Relaxed structures: Er on InAs(110)

The contact is strained to fit the semiconductor's face, in one or more orientations, and the learned potential PET-MAD chose the terminations. DFT then relaxed each cell, with the semiconductor's middle held.

A periodic cell with two interfaces (As43Er36In37), relaxed in r2SCAN:
116
Lattice="4.319 6.1079 0 -8.6379 6.1079 0 -3.077 5.4645 41.1417" pbc="T T T"
In -4.319 6.108 1.08
In 0 6.108 1.08
As -6.478 7.635 1.08
As -2.16 7.635 1.08
As 2.159 7.635 1.08
In -4.319 12.216 1.08
In -2.159 3.054 3.239
As -4.319 4.581 3.239
As 0 4.581 3.239
In -6.478 9.162 3.239
In -2.159 9.162 3.239
As -4.319 10.689 3.239
In -4.319 6.108 5.399
In 0 6.108 5.399
As -6.478 7.635 5.399
As -2.16 7.635 5.399
As 2.159 7.635 5.399
In -4.319 12.216 5.399
In -6.306 9.192 7.509
In -2.104 9.213 7.491
As -4.261 10.843 7.547
As -0.019 4.577 7.619
In -2.288 2.928 7.71
As -4.329 4.716 7.87
In -5.573 7.374 9.665
Er 0.287 2.913 9.926
As -2.76 7.867 9.863
In -0.379 6 9.981
Er -3.534 10.806 10.169
In 1.437 8.2 10.472
Er -3.496 5.196 10.88
As -6.016 9.851 11.342
As -4.737 13.065 11.618
As -1.643 10.954 12.287
Er -1.437 8.164 12.39
Er 0.657 5.102 12.98
Er -6.47 7.629 12.977
Er -4.331 10.886 13.445
Er 2.425 8.48 13.491
As -2.048 5.458 13.726
Er -4.673 4.722 14.712
As -8.109 9.031 14.76
In -3.579 8.232 14.926
As -6.421 12.289 15.118
Er -0.55 7.365 15.599
Er -3.695 12.701 16.177
Er -6.007 9.77 16.446
Er -1 4.08 16.837
As 0.395 9.632 17.257
Er -4.705 6.623 17.567
Er -2.562 9.769 17.577
Er 2.032 7.155 17.86
Er -7.424 7.956 18.928
Er -4.952 11.044 19.625
Er -2.874 4.782 19.746
Er -0.638 8.207 19.951
Er -8.276 11.157 20.186
Er -4.043 8.082 20.629
Er -1.793 11.352 20.795
Er -5.558 14.099 20.98
As -6.683 9.09 21.405
Er -1.987 6.513 22.749
As -2.358 9.275 22.671
In -7.463 12.609 22.778
Er 0.575 9.643 22.949
Er -5.039 10.547 23.215
Er -7.104 7.23 23.479
Er -9.072 9.967 23.707
As -4.579 6.161 24.009
As -6.803 9.351 25.185
Er -1.792 10.216 25.31
As 1.584 8.857 25.599
As -3.904 11.997 25.728
Er -6.793 12.135 25.864
Er -2.635 5.497 26.151
Er -5.475 7.465 26.816
As -2.803 8.233 27.041
Er -8.928 8.597 27.053
As -8.889 11.414 27.619
As -0.531 11.042 27.858
Er -0.152 8.221 28.023
In -6.383 10.063 28.37
Er -3.305 10.726 28.435
In -6.19 12.823 29.198
In -7.339 7.603 29.691
In -2.98 6.3 29.819
In -0.998 8.458 31.137
In -7.305 10.43 31.094
In -4.915 8.071 31.239
As -3.212 10.136 31.226
As 1.255 10.118 31.338
In -5.394 14.516 31.421
As -0.964 7.103 33.515
In -3.086 11.508 33.513
In -3.041 5.434 33.577
As -5.231 6.931 33.619
In -7.475 11.646 33.626
As -5.23 13.075 33.629
In -5.237 8.518 35.743
In -0.917 8.518 35.743
As -7.396 10.045 35.743
As -3.077 10.045 35.743
In -5.237 14.626 35.743
As -7.396 16.153 35.743
In -3.077 5.464 37.902
As -5.237 6.991 37.902
In -7.396 11.572 37.902
In -3.077 11.572 37.902
As -9.555 13.099 37.902
As -5.237 13.099 37.902
In -5.237 8.518 40.062
In -0.917 8.518 40.062
As -7.396 10.045 40.062
As -3.077 10.045 40.062
In -5.237 14.626 40.062
As -7.396 16.153 40.062
